Relaxed structures from a DFT study of interstitial H near the interface of SiO2 on Si(110)

They can include metastable forms and reference structures, such as a clean host or a free molecule. Learned potentials proposed many of the starting structures, and made any amorphous part.

A periodic cell (H7O73Si152, charge -1), relaxed in r2SCAN:
232
Lattice="10.8886 0 0 0 11.5491 0 -0.1241 0.8352 31.0585" pbc="T T T"
Si 6.829 0.143 0.396
Si 1.516 0.319 0.629
Si 7.968 2.191 0.602
Si 1.516 4.113 0.568
Si 7.933 6.045 0.645
Si 2.879 6.053 0.706
Si 1.462 7.904 0.686
Si 2.741 9.871 0.724
Si 2.899 2.226 0.778
Si 8.141 9.833 0.832
Si 6.662 4.107 0.9
Si 6.695 8.01 0.907
Si 9.517 2.209 2.429
Si 9.514 6.04 2.449
Si 0.024 0.3 2.504
Si 0.031 4.126 2.457
Si 5.518 0.23 2.556
Si 0.005 7.947 2.554
Si 4.08 6.027 2.723
Si 4.064 9.929 2.676
Si 9.572 9.896 2.654
Si 4.121 2.128 2.76
Si 5.383 4.096 2.811
Si 5.378 7.984 2.802
Si 8.196 2.179 4.441
Si 1.317 0.275 4.504
Si 6.81 0.265 4.508
Si 1.316 4.111 4.472
Si 8.191 6.036 4.458
Si 1.328 7.962 4.521
Si 2.673 9.898 4.547
Si 2.677 2.187 4.579
Si 6.85 4.107 4.599
Si 2.663 6.035 4.571
Si 6.843 7.97 4.607
Si 8.189 9.905 4.564
Si -0.018 0.268 6.448
Si 5.448 0.271 6.438
Si 9.509 2.186 6.408
Si -0.023 4.112 6.417
Si 9.516 6.043 6.418
Si 4.072 2.191 6.474
Si 5.446 4.112 6.489
Si 4.077 6.035 6.462
Si -0.018 7.967 6.457
Si 5.437 7.967 6.494
Si 4.07 9.898 6.455
Si 9.518 9.893 6.49
Si 8.147 2.189 8.344
Si 1.348 4.116 8.348
Si 1.354 0.268 8.372
Si 6.779 0.267 8.381
Si 2.714 2.194 8.392
Si 6.79 4.116 8.407
Si 2.715 6.04 8.381
Si 8.146 6.046 8.35
Si 1.357 7.966 8.378
Si 6.783 7.968 8.421
Si 2.72 9.893 8.391
Si 8.143 9.894 8.399
Si 4.063 2.193 10.32
Si 9.509 2.19 10.269
Si -0.021 4.121 10.271
Si 5.426 4.12 10.325
Si 4.066 6.045 10.311
Si 9.51 6.05 10.273
Si -0.008 7.97 10.308
Si 5.428 7.971 10.349
Si 4.064 9.892 10.333
Si 9.515 9.891 10.309
Si -0.014 11.816 10.296
Si 5.425 11.817 10.311
Si 2.685 2.195 12.229
Si 8.146 2.191 12.195
Si 1.333 4.128 12.203
Si 6.792 4.123 12.238
Si 2.701 6.05 12.225
Si 8.152 6.052 12.203
Si 8.163 9.894 12.235
Si 1.334 11.812 12.234
Si 6.79 11.808 12.227
Si 1.338 7.974 12.254
Si 6.789 7.981 12.277
Si 2.704 9.897 12.266
Si 4.069 2.181 14.127
Si 9.519 2.19 14.101
Si -0.026 4.121 14.126
Si 4.083 6.068 14.132
Si 9.501 6.059 14.127
Si 5.421 11.82 14.145
Si 5.412 4.112 14.151
Si -0.019 7.976 14.192
Si 5.419 7.993 14.212
Si 4.038 9.903 14.223
Si 9.499 9.89 14.174
Si -0.021 11.814 14.165
Si 8.205 2.201 16.033
Si 1.455 4.105 15.96
Si 2.712 6.066 16.025
Si 8.071 6.053 15.995
Si 2.769 2.163 16.07
Si 6.779 4.096 16.061
Si 8.077 9.907 16.059
Si 1.319 11.848 16.11
Si 6.779 11.854 16.062
Si 1.298 7.969 16.161
Si 6.703 7.991 16.2
Si 2.671 9.9 16.181
Si 9.494 5.94 17.818
Si 9.624 2.332 17.936
Si 0.166 4.193 17.858
Si 4.116 2.183 18.017
Si 5.447 4.115 18.016
Si 4.021 5.992 17.963
Si 10.676 7.964 18.012
Si 9.409 9.963 17.966
Si -0.057 11.824 18.043
Si 5.457 11.8 18.01
Si 5.277 7.943 18.165
Si 3.985 9.981 18.172
O 8.586 2.766 19.149
O 8.59 5.517 19.144
H 3.211 2.191 19.207
O 0.99 4.339 19.298
O 3.069 5.97 19.305
O 6.431 11.714 19.339
O 6.362 4.14 19.397
O 8.526 10.085 19.362
O 0.851 11.615 19.404
O 6.067 7.66 19.605
O 3.123 10.298 19.559
Si 7.946 4.144 19.724
Si 1.891 5.342 20.205
Si 0.267 7.928 20.3
Si 7.424 10.842 20.267
Si 1.755 10.67 20.365
O 1.016 6.566 20.794
O 1.05 9.273 20.761
H 9.83 7.953 20.945
Si 6.088 8.179 21.133
O 6.639 9.701 21.104
O 8.261 4.128 21.283
O 8.084 11.872 21.321
O 2.511 4.526 21.438
O 1.93 11.476 21.743
O 4.61 8.222 21.809
O 6.965 7.196 22.095
O 3.08 2.116 22.356
O 4.956 3.976 22.354
Si 3.357 3.701 22.511
Si 8.714 4.597 22.742
Si 7.701 0.825 22.813
O 6.608 2.006 22.794
O 9.175 6.157 22.801
Si 2.076 0.995 22.948
O 9.96 3.718 23.242
Si 8.094 7.273 23.278
Si 6.073 3.403 23.395
Si 4.44 8.339 23.42
O 8.408 8.869 23.417
O 0.709 1.703 23.454
O 9.038 1.273 23.572
O 7.359 4.366 23.624
O 7.017 11.166 23.607
O 3.198 9.282 23.792
Si 10.204 2.299 23.99
O 2.927 4.082 24.031
O 4.125 6.862 24.023
O 5.821 8.922 24.049
Si 7.236 9.703 24.211
O 2.706 11.791 24.236
O 0.793 10.119 24.633
O 5.306 3.242 24.822
O 7.828 6.866 24.841
H 0.337 9.293 24.806
Si 2.394 10.293 24.775
Si 3.86 3.786 25.335
Si 3.587 6.675 25.547
O 10.092 2.557 25.59
O 1.973 6.872 25.601
O 7.648 9.868 25.76
O 10.281 7.222 25.928
O 9.085 4.922 26.131
O 4.002 5.211 26.1
Si 8.808 6.517 26.094
O 3.162 2.672 26.252
O 2.886 10.077 26.303
O 4.291 7.835 26.407
H 6.872 12.183 26.497
Si 0.808 7.041 26.71
Si 9.433 3.469 26.762
O 5.345 10.237 26.917
Si 6.853 10.769 26.869
Si 4.068 9.291 27.084
O 8.095 2.839 27.425
O 8.121 7.078 27.435
O 1.278 1.33 27.592
O 1.161 8.316 27.626
Si 2.568 2.297 27.703
O 0.789 5.801 27.712
O 10.443 3.602 28.018
O 7.515 10.537 28.321
O 2.134 3.672 28.439
O 9.816 9.323 28.429
O 9.812 11.925 28.451
O 3.686 1.532 28.578
Si 0.753 4.486 28.629
O 7.162 4.992 28.558
O 3.859 8.975 28.658
Si 7.411 3.418 28.788
Si 7.352 6.566 28.761
Si 0.484 9.154 28.824
Si 0.503 12.101 28.783
O 5.885 7.244 28.853
O 1.164 10.623 28.909
O 5.942 2.779 28.955
Si 8.98 10.611 28.961
Si 4.703 2.081 29.714
Si 4.746 8.057 29.668
H 7.421 0.91 30.083
O 8.38 3.257 30.087
O 8.248 6.895 30.083
O 0.655 1.318 30.202
O 0.558 4.87 30.183
O 0.611 8.463 30.274
O 3.753 7.033 30.439
O 3.896 3.158 30.619
O 9.012 10.501 30.568
H 3.496 10.666 30.598
O 5.199 0.897 30.677
O 5.502 9.028 30.707
H 5.596 5.011 30.809

A periodic cell (H7O73Si152, net moment 1 μB), relaxed in r2SCAN:
232
Lattice="10.8886 0 0 0 11.5491 0 -0.1241 0.8352 31.0585" pbc="T T T"
Si 1.522 4.095 0.533
Si 1.587 0.337 0.58
Si 7.916 2.172 0.628
Si 7.953 6.083 0.637
Si 2.857 6.046 0.681
Si 1.428 7.901 0.664
Si 2.738 9.854 0.708
Si 6.634 0.209 0.83
Si 2.948 2.23 0.762
Si 6.657 4.141 0.836
Si 8.056 9.908 0.809
H 10.245 0.14 0.853
Si 6.671 8.029 0.857
Si 10.811 0.291 2.332
Si 9.472 2.23 2.444
Si 0.025 4.117 2.432
Si 9.513 6.038 2.447
Si 10.876 7.952 2.548
Si 9.505 9.873 2.644
Si 4.062 6.037 2.701
Si 3.997 9.88 2.697
Si 5.354 0.244 2.763
Si 4.067 2.206 2.791
Si 5.404 4.123 2.783
Si 5.377 7.986 2.78
Si 1.284 0.27 4.499
Si 8.178 2.197 4.466
Si 1.281 4.12 4.471
Si 8.187 6.038 4.46
Si 1.291 7.957 4.528
Si 6.815 0.266 4.582
Si 2.626 2.195 4.603
Si 6.83 4.122 4.603
Si 2.646 6.037 4.559
Si 6.818 7.959 4.606
Si 2.626 9.892 4.573
Si 8.167 9.887 4.582
Si 10.848 0.269 6.449
Si 9.494 2.191 6.426
Si 10.845 4.12 6.425
Si 9.494 6.045 6.429
Si 5.415 0.272 6.478
Si 4.044 2.196 6.486
Si 5.421 4.117 6.49
Si 4.047 6.036 6.463
Si 5.412 7.962 6.495
Si 10.851 7.963 6.472
Si 4.045 9.894 6.468
Si 9.502 9.891 6.503
Si 1.337 0.268 8.376
Si 6.765 0.269 8.403
Si 2.693 2.196 8.405
Si 8.128 2.193 8.357
Si 1.329 4.119 8.355
Si 6.769 4.118 8.41
Si 2.697 6.04 8.389
Si 8.125 6.046 8.358
Si 1.34 7.965 8.389
Si 6.762 7.968 8.422
Si 2.699 9.893 8.403
Si 8.124 9.893 8.407
Si 4.048 2.194 10.329
Si 9.496 2.191 10.278
Si -0.036 4.122 10.279
Si 5.411 4.119 10.332
Si 4.053 6.045 10.317
Si 9.494 6.049 10.278
Si -0.024 7.969 10.317
Si 4.05 9.892 10.341
Si 9.502 9.89 10.315
Si -0.029 11.816 10.302
Si 5.409 11.818 10.326
Si 5.412 7.971 10.352
Si 2.673 2.194 12.237
Si 8.135 2.19 12.202
Si 1.323 4.128 12.208
Si 6.781 4.121 12.244
Si 2.691 6.049 12.232
Si 8.139 6.051 12.207
Si 8.152 9.892 12.24
Si 1.323 11.812 12.239
Si 6.782 11.807 12.236
Si 1.329 7.972 12.259
Si 6.779 7.98 12.278
Si 2.691 9.895 12.272
Si 4.063 2.179 14.132
Si 9.514 2.188 14.104
Si -0.032 4.12 14.131
Si 4.077 6.064 14.137
Si 9.494 6.056 14.125
Si 5.406 4.109 14.159
Si -0.026 7.972 14.196
Si 5.411 7.991 14.213
Si 4.032 9.9 14.224
Si 9.494 9.887 14.175
Si -0.028 11.812 14.171
Si 5.413 11.818 14.151
Si 8.203 2.197 16.034
Si 1.453 4.102 15.963
Si 8.069 6.049 15.991
Si 2.712 6.062 16.034
Si 2.766 2.161 16.076
Si 6.778 4.092 16.068
Si 8.074 9.902 16.058
Si 1.318 11.845 16.113
Si 6.777 11.851 16.063
Si 1.298 7.964 16.162
Si 6.701 7.985 16.196
Si 2.667 9.895 16.18
Si 9.497 5.938 17.811
Si 9.626 2.326 17.935
Si 0.167 4.189 17.864
Si 4.114 2.178 18.022
Si 5.448 4.109 18.027
Si 4.023 5.984 17.974
Si 10.681 7.959 18.013
Si 9.415 9.956 17.959
Si -0.055 11.818 18.049
Si 5.453 11.794 18.008
Si 5.282 7.936 18.163
Si 3.987 9.971 18.167
O 8.578 2.762 19.138
O 8.578 5.519 19.125
H 3.207 2.182 19.21
O 0.992 4.334 19.302
O 3.077 5.955 19.321
O 6.43 11.706 19.334
O 6.362 4.135 19.411
O 8.528 10.075 19.351
O 0.853 11.606 19.409
O 6.091 7.665 19.594
O 3.124 10.281 19.551
Si 7.95 4.144 19.715
Si 1.893 5.331 20.216
Si 0.273 7.921 20.302
Si 7.434 10.841 20.255
Si 1.763 10.659 20.364
O 1.019 6.559 20.8
O 1.054 9.266 20.769
H 9.833 7.948 20.942
Si 6.106 8.183 21.121
O 6.659 9.704 21.107
O 8.309 4.136 21.266
O 8.106 11.882 21.293
O 2.503 4.51 21.454
O 1.961 11.464 21.74
O 4.622 8.224 21.785
O 6.977 7.203 22.096
O 4.967 3.99 22.345
O 3.119 2.102 22.365
Si 3.373 3.692 22.514
Si 8.751 4.613 22.724
Si 7.72 0.841 22.78
O 6.631 2.026 22.764
O 9.199 6.176 22.8
Si 2.103 0.984 22.942
O 9.993 3.735 23.239
Si 8.102 7.276 23.279
O 0.732 1.702 23.422
Si 6.105 3.424 23.367
Si 4.443 8.343 23.392
O 8.414 8.871 23.444
O 9.054 1.288 23.546
O 7.389 4.386 23.594
O 7.031 11.18 23.568
O 3.191 9.274 23.765
Si 10.232 2.301 23.958
O 2.956 4.059 24.045
O 4.132 6.864 23.996
O 5.813 8.945 24.03
Si 7.228 9.724 24.193
O 2.705 11.781 24.247
H 0.364 9.235 24.64
O 0.789 10.095 24.634
O 5.367 3.277 24.811
O 7.83 6.851 24.84
Si 2.391 10.273 24.759
Si 3.92 3.799 25.331
Si 3.62 6.693 25.528
O 10.138 2.539 25.566
O 2.014 6.944 25.622
O 7.597 9.932 25.753
O 10.295 7.164 25.909
O 9.085 4.887 26.128
O 4.022 5.23 26.093
Si 8.816 6.482 26.076
H 6.656 0.71 26.27
O 3.295 2.672 26.285
O 2.884 10.031 26.289
O 4.375 7.844 26.363
Si 9.477 3.439 26.738
Si 0.817 7.027 26.704
Si 6.779 10.897 26.785
O 5.329 10.258 27.007
Si 4.079 9.27 27.07
O 8.143 2.795 27.406
O 8.138 7.044 27.429
O 1.396 1.289 27.522
Si 2.667 2.269 27.704
O 0.879 5.75 27.664
O 1.04 8.295 27.666
O 10.49 3.571 27.997
O 7.515 10.907 28.223
O 9.9 12.041 28.405
O 2.193 3.622 28.467
O 9.716 9.436 28.466
O 3.748 1.478 28.618
Si 0.811 4.449 28.596
O 3.838 8.876 28.626
O 7.382 4.95 28.705
Si 0.596 12.118 28.726
O 5.943 2.826 28.84
Si 7.463 3.352 28.769
Si 7.412 6.55 28.779
Si 0.385 9.177 28.832
O 5.899 7.13 28.858
O 1.151 10.605 28.9
Si 8.959 10.805 28.891
Si 4.745 7.976 29.628
Si 4.813 2.058 29.685
O 0.83 1.365 30.117
O 8.308 2.918 30.097
O 0.577 4.851 30.146
O 8.286 6.989 30.086
O 0.486 8.507 30.298
O 3.747 6.978 30.428
O 8.847 10.815 30.497
O 5.519 0.892 30.554
O 5.495 8.978 30.646
H 3.551 10.674 30.62
O 4.03 3.066 30.684
H 5.567 5.06 30.772

A periodic cell (H7O73Si152, net moment 1 μB), relaxed in r2SCAN:
232
Lattice="10.8886 0 0 0 11.5491 0 -0.1241 0.8352 31.0585" pbc="T T T"
Si 1.471 4.093 0.507
Si 1.503 0.331 0.596
Si 7.989 6.081 0.638
Si 2.898 2.231 0.729
Si 2.854 6.029 0.676
Si 1.455 7.905 0.689
Si 2.737 9.883 0.707
Si 6.688 0.275 0.783
Si 8.068 9.932 0.791
Si 8.008 2.191 0.913
Si 6.732 4.12 0.864
Si 6.699 8.027 0.851
Si 0.036 0.302 2.51
Si 0.044 4.129 2.46
Si 9.535 6.049 2.458
Si 9.552 2.212 2.62
Si 0.005 7.972 2.561
Si 9.543 9.922 2.614
Si 5.376 0.26 2.709
Si 4.061 6.032 2.7
Si 4.008 9.899 2.694
Si 4.062 2.21 2.751
Si 5.411 4.124 2.767
Si 5.376 7.989 2.76
Si 1.314 0.281 4.519
Si 1.309 4.135 4.487
Si 8.19 6.047 4.458
Si 1.307 7.975 4.542
Si 6.822 0.282 4.56
Si 2.657 2.208 4.6
Si 8.203 2.2 4.562
Si 6.84 4.122 4.598
Si 2.663 6.055 4.571
Si 6.829 7.975 4.587
Si 2.656 9.901 4.589
Si 8.183 9.907 4.551
Si 10.859 4.128 6.437
Si 9.503 6.052 6.427
Si -0.025 0.277 6.466
Si 5.434 0.279 6.471
Si 4.068 2.206 6.485
Si 9.51 2.199 6.504
Si 5.439 4.129 6.49
Si 4.068 6.051 6.469
Si 5.438 7.974 6.492
Si 10.858 7.974 6.476
Si 4.069 9.9 6.48
Si 9.509 9.902 6.49
Si 1.352 0.272 8.385
Si 6.778 0.275 8.405
Si 2.707 2.203 8.402
Si 8.139 2.2 8.411
Si 1.345 4.128 8.362
Si 6.782 4.126 8.416
Si 2.711 6.051 8.393
Si 8.139 6.052 8.361
Si 1.349 7.973 8.394
Si 6.78 7.975 8.422
Si 2.713 9.897 8.411
Si 8.139 9.901 8.404
Si 4.058 2.199 10.328
Si 9.509 2.197 10.316
Si -0.023 4.127 10.287
Si 5.418 4.126 10.333
Si 4.062 6.052 10.322
Si 9.506 6.053 10.282
Si -0.014 7.974 10.321
Si 4.061 9.895 10.347
Si 9.513 9.896 10.315
Si -0.017 11.82 10.311
Si 5.417 11.821 10.325
Si 5.425 7.975 10.352
Si 2.682 2.196 12.237
Si 8.142 2.194 12.229
Si 1.334 4.131 12.215
Si 6.787 4.125 12.244
Si 2.699 6.053 12.237
Si 8.147 6.053 12.209
Si 8.159 9.896 12.24
Si 1.333 11.813 12.246
Si 6.788 11.81 12.237
Si 1.336 7.976 12.264
Si 6.788 7.982 12.279
Si 2.7 9.897 12.276
Si 4.068 2.179 14.133
Si 9.519 2.19 14.127
Si -0.027 4.12 14.135
Si 4.082 6.067 14.142
Si 9.501 6.057 14.127
Si 5.409 4.11 14.155
Si -0.023 7.974 14.198
Si 5.419 7.991 14.214
Si 4.039 9.901 14.226
Si 9.498 9.889 14.177
Si -0.024 11.812 14.175
Si 5.42 11.818 14.153
Si 1.452 4.102 15.968
Si 8.076 6.047 15.994
Si 2.707 6.063 16.033
Si 2.761 2.158 16.072
Si 8.208 2.196 16.058
Si 6.783 4.091 16.058
Si 8.082 9.902 16.064
Si 1.315 11.842 16.12
Si 6.784 11.85 16.065
Si 1.296 7.966 16.165
Si 6.711 7.983 16.193
Si 2.667 9.895 16.176
Si 9.5 5.935 17.819
Si 0.171 4.186 17.872
Si 4.11 2.174 18.013
Si 9.627 2.327 17.964
Si 5.439 4.105 17.999
Si 4.021 5.982 17.966
Si 10.684 7.956 18.022
Si 9.413 9.953 17.975
Si 5.454 11.793 18.004
Si 5.284 7.93 18.149
Si -0.054 11.814 18.064
Si 3.996 9.964 18.152
O 8.578 5.521 19.133
H 3.21 2.184 19.206
O 8.599 2.772 19.183
O 1.001 4.329 19.307
O 3.091 5.947 19.324
O 6.428 11.714 19.333
O 6.352 4.128 19.38
O 8.514 10.066 19.362
O 0.865 11.596 19.417
O 3.133 10.258 19.539
O 6.079 7.662 19.588
Si 7.931 4.153 19.718
Si 1.908 5.32 20.22
Si 0.288 7.909 20.309
Si 7.417 10.838 20.259
Si 1.78 10.642 20.358
O 1.037 6.548 20.81
O 1.066 9.255 20.775
H 9.85 7.934 20.954
Si 6.082 8.181 21.113
O 6.623 9.707 21.104
O 8.199 4.178 21.284
O 8.089 11.87 21.306
O 2.523 4.49 21.452
O 2.012 11.445 21.73
O 4.599 8.206 21.781
O 6.964 7.203 22.081
O 3.164 2.084 22.377
O 4.982 4.001 22.38
Si 3.389 3.681 22.521
Si 8.723 4.616 22.725
Si 7.718 0.836 22.792
O 6.637 2.028 22.787
O 9.184 6.176 22.808
Si 2.13 0.969 22.927
O 9.988 3.718 23.144
Si 8.094 7.296 23.254
O 0.747 1.698 23.351
Si 6.108 3.418 23.405
Si 4.421 8.329 23.388
O 8.399 8.894 23.397
O 9.065 1.276 23.543
O 7.018 11.189 23.595
O 7.402 4.368 23.656
O 3.173 9.259 23.772
Si 10.253 2.303 23.888
O 2.943 4.04 24.048
O 4.107 6.85 23.996
O 5.796 8.939 24.012
Si 7.212 9.716 24.177
O 2.684 11.766 24.255
O 0.766 10.087 24.637
H 0.32 9.242 24.731
O 5.346 3.249 24.837
O 7.822 6.915 24.828
Si 2.368 10.257 24.766
Si 3.894 3.775 25.343
O 10.206 2.595 25.491
Si 3.603 6.671 25.53
O 1.996 6.913 25.646
O 7.588 9.883 25.743
O 10.288 7.313 25.922
O 9.218 4.989 25.99
Si 8.836 6.56 26.042
O 4.005 5.209 26.098
O 3.242 2.658 26.295
O 2.85 9.996 26.299
H 6.727 12.223 26.329
O 4.366 7.823 26.356
Si 9.448 3.511 26.584
Si 0.794 7.034 26.716
Si 6.778 10.837 26.789
O 7.977 2.945 26.998
O 5.296 10.262 26.951
Si 4.067 9.248 27.063
O 8.128 6.994 27.422
O 1.325 1.263 27.538
O 0.727 5.715 27.622
Si 2.587 2.257 27.703
O 1.093 8.242 27.735
O 10.317 3.553 27.976
O 7.486 10.757 28.241
Si 7.313 3.301 28.44
O 2.053 3.603 28.435
O 9.847 11.982 28.364
O 9.733 9.372 28.464
O 3.651 1.48 28.65
O 5.753 2.946 28.611
Si 0.67 4.428 28.575
O 3.879 8.849 28.623
O 7.467 4.872 28.725
Si 0.541 12.076 28.739
Si 7.429 6.482 28.783
O 5.905 7.04 28.865
Si 0.397 9.138 28.867
O 1.133 10.583 28.916
Si 8.941 10.72 28.886
H 9.006 2.114 29.282
O 8.113 2.389 29.531
Si 4.767 2.143 29.62
Si 4.775 7.934 29.625
O 0.482 4.833 30.132
O 8.302 6.953 30.077
O 0.645 1.312 30.157
O 0.476 8.5 30.342
O 3.768 6.958 30.439
O 5.609 1.065 30.474
O 8.884 10.795 30.49
O 3.976 3.118 30.64
O 5.547 8.948 30.615
H 3.569 10.721 30.631
H 5.699 4.938 30.75

A periodic cell (H7O73Si152, net moment 1 μB), relaxed in r2SCAN:
232
Lattice="10.8886 0 0 0 11.5491 0 -0.1241 0.8352 31.0585" pbc="T T T"
H 9.513 0.731 0.021
Si 8.422 1.672 0.404
Si 1.534 4.092 0.523
Si 1.506 0.314 0.627
Si 7.956 6 0.6
Si 2.879 6.042 0.662
Si 1.45 7.896 0.66
Si 2.733 9.868 0.716
Si 6.662 0.143 0.763
Si 2.911 2.191 0.766
Si 8.074 9.823 0.811
Si 6.706 4.07 0.901
Si 6.674 7.962 0.882
Si 0.045 4.126 2.43
Si 9.521 6.043 2.425
Si 0.014 0.318 2.51
Si 9.499 2.234 2.473
Si 0.001 7.962 2.535
Si 9.551 9.917 2.618
Si 5.394 0.253 2.713
Si 4.073 6.022 2.689
Si 4.033 9.879 2.681
Si 4.06 2.185 2.783
Si 5.403 4.091 2.792
Si 5.392 7.961 2.802
Si 8.198 6.037 4.446
Si 1.307 0.264 4.507
Si 8.183 2.209 4.465
Si 1.298 4.118 4.471
Si 1.313 7.96 4.513
Si 6.829 0.271 4.558
Si 2.644 2.191 4.613
Si 6.833 4.126 4.61
Si 2.662 6.032 4.553
Si 6.843 7.964 4.614
Si 2.664 9.889 4.567
Si 8.19 9.898 4.552
Si 9.507 2.192 6.422
Si 10.859 4.12 6.423
Si 9.51 6.046 6.417
Si -0.024 0.269 6.453
Si 5.432 0.273 6.463
Si 4.063 2.2 6.489
Si 5.431 4.125 6.497
Si 4.06 6.043 6.461
Si -0.021 7.967 6.459
Si 5.434 7.965 6.5
Si 4.066 9.893 6.468
Si 9.514 9.893 6.487
Si 1.349 0.271 8.377
Si 6.778 0.271 8.392
Si 2.707 2.198 8.405
Si 8.142 2.195 8.354
Si 1.343 4.122 8.354
Si 6.784 4.122 8.411
Si 2.707 6.046 8.385
Si 8.142 6.049 8.352
Si 1.349 7.97 8.384
Si 6.778 7.969 8.426
Si 2.712 9.895 8.401
Si 8.139 9.894 8.397
Si 4.06 2.198 10.328
Si 9.507 2.195 10.276
Si -0.025 4.126 10.277
Si 5.422 4.124 10.331
Si 4.062 6.049 10.314
Si 9.506 6.053 10.276
Si -0.014 7.973 10.312
Si 4.06 9.895 10.339
Si 9.511 9.894 10.31
Si -0.019 11.82 10.301
Si 5.42 11.82 10.318
Si 5.423 7.974 10.353
Si 2.682 2.198 12.235
Si 8.142 2.195 12.2
Si 1.331 4.132 12.208
Si 6.789 4.127 12.243
Si 2.699 6.053 12.23
Si 8.148 6.055 12.205
Si 8.159 9.896 12.236
Si 1.331 11.815 12.238
Si 6.789 11.811 12.23
Si 1.336 7.977 12.256
Si 6.786 7.984 12.279
Si 2.7 9.899 12.271
Si 4.068 2.184 14.131
Si 9.519 2.193 14.102
Si -0.027 4.124 14.13
Si 4.081 6.069 14.137
Si 9.5 6.061 14.126
Si 5.418 11.823 14.147
Si 5.411 4.114 14.157
Si -0.021 7.977 14.194
Si 5.416 7.995 14.213
Si 4.037 9.905 14.225
Si 9.498 9.892 14.173
Si -0.023 11.817 14.167
Si 8.206 2.202 16.033
Si 1.454 4.107 15.965
Si 2.712 6.067 16.033
Si 8.072 6.054 15.994
Si 2.767 2.166 16.073
Si 6.781 4.097 16.066
Si 8.076 9.907 16.057
Si 1.319 11.85 16.111
Si 6.78 11.856 16.06
Si 1.298 7.97 16.162
Si 6.703 7.99 16.197
Si 2.668 9.901 16.18
Si 9.498 5.941 17.818
Si 9.627 2.332 17.936
Si 0.17 4.194 17.868
Si 4.115 2.184 18.019
Si 5.448 4.114 18.022
Si 4.022 5.988 17.973
Si 10.679 7.965 18.013
Si 9.412 9.962 17.962
Si -0.057 11.823 18.045
Si 5.454 11.801 18.005
Si 5.277 7.942 18.16
Si 3.986 9.98 18.169
O 8.578 2.765 19.14
O 8.583 5.52 19.135
H 3.209 2.188 19.208
O 0.995 4.337 19.306
O 3.081 5.955 19.323
O 6.43 11.715 19.331
O 6.361 4.14 19.406
O 8.525 10.083 19.355
O 0.853 11.613 19.404
O 6.081 7.668 19.594
O 3.125 10.295 19.555
Si 7.947 4.145 19.719
Si 1.894 5.337 20.22
Si 0.273 7.929 20.3
Si 7.426 10.847 20.258
Si 1.759 10.669 20.363
O 1.02 6.568 20.797
O 1.055 9.273 20.766
H 9.833 7.956 20.941
Si 6.097 8.185 21.12
O 6.644 9.709 21.102
O 8.288 4.128 21.274
O 8.092 11.885 21.301
O 2.499 4.525 21.466
O 1.943 11.477 21.74
O 4.617 8.217 21.794
O 6.976 7.205 22.086
O 3.096 2.113 22.371
O 4.955 3.993 22.365
Si 3.36 3.7 22.528
Si 8.734 4.609 22.73
Si 7.707 0.842 22.79
O 6.615 2.025 22.779
O 9.191 6.171 22.79
Si 2.084 0.992 22.946
O 9.978 3.734 23.246
Si 8.104 7.281 23.265
O 0.716 1.705 23.446
Si 6.09 3.422 23.387
Si 4.446 8.338 23.402
O 8.415 8.877 23.423
O 9.04 1.288 23.556
O 7.377 4.383 23.609
O 7.02 11.179 23.578
O 3.196 9.269 23.775
Si 10.212 2.305 23.974
O 4.151 6.863 24.023
O 5.819 8.938 24.034
O 2.942 4.062 24.061
Si 7.232 9.72 24.188
O 2.694 11.78 24.243
H 0.353 9.229 24.644
O 0.779 10.088 24.608
O 5.347 3.266 24.829
O 7.837 6.865 24.829
Si 2.378 10.273 24.752
Si 3.9 3.792 25.351
Si 3.616 6.686 25.546
O 10.101 2.552 25.581
O 2.006 6.915 25.601
O 7.612 9.912 25.747
O 10.307 7.195 25.898
O 9.098 4.925 26.143
O 4.016 5.223 26.112
Si 8.826 6.518 26.068
O 3.255 2.666 26.298
O 2.852 10.044 26.289
H 6.737 12.247 26.333
O 4.327 7.844 26.41
Si 9.444 3.463 26.748
Si 0.823 7.012 26.693
Si 6.791 10.86 26.792
O 5.311 10.273 26.938
Si 4.053 9.297 27.073
O 8.082 2.858 27.392
O 8.159 7.114 27.411
O 1.327 1.292 27.545
O 0.855 5.723 27.64
Si 2.618 2.249 27.711
O 1.094 8.261 27.671
O 10.45 3.565 28.018
O 7.493 10.774 28.247
O 7.062 5.048 28.426
O 9.748 9.37 28.429
O 9.848 11.983 28.428
O 2.16 3.601 28.485
O 3.686 1.429 28.619
Si 0.783 4.442 28.599
O 3.825 8.982 28.65
Si 7.304 3.487 28.673
Si 7.345 6.6 28.701
Si 0.547 12.092 28.746
O 5.86 2.797 28.783
O 5.906 7.322 28.826
Si 0.416 9.147 28.821
O 1.143 10.592 28.89
Si 8.951 10.702 28.889
Si 4.726 8.067 29.642
Si 4.772 2.011 29.664
O 8.15 3.355 30.048
O 8.249 6.845 30.04
O 0.566 4.862 30.147
O 0.75 1.311 30.157
O 0.511 8.489 30.293
O 3.761 7.001 30.4
O 5.533 0.855 30.499
O 8.857 10.652 30.495
H 3.525 10.738 30.614
O 3.999 2.989 30.695
O 5.452 9.021 30.722
H 5.705 4.813 30.763
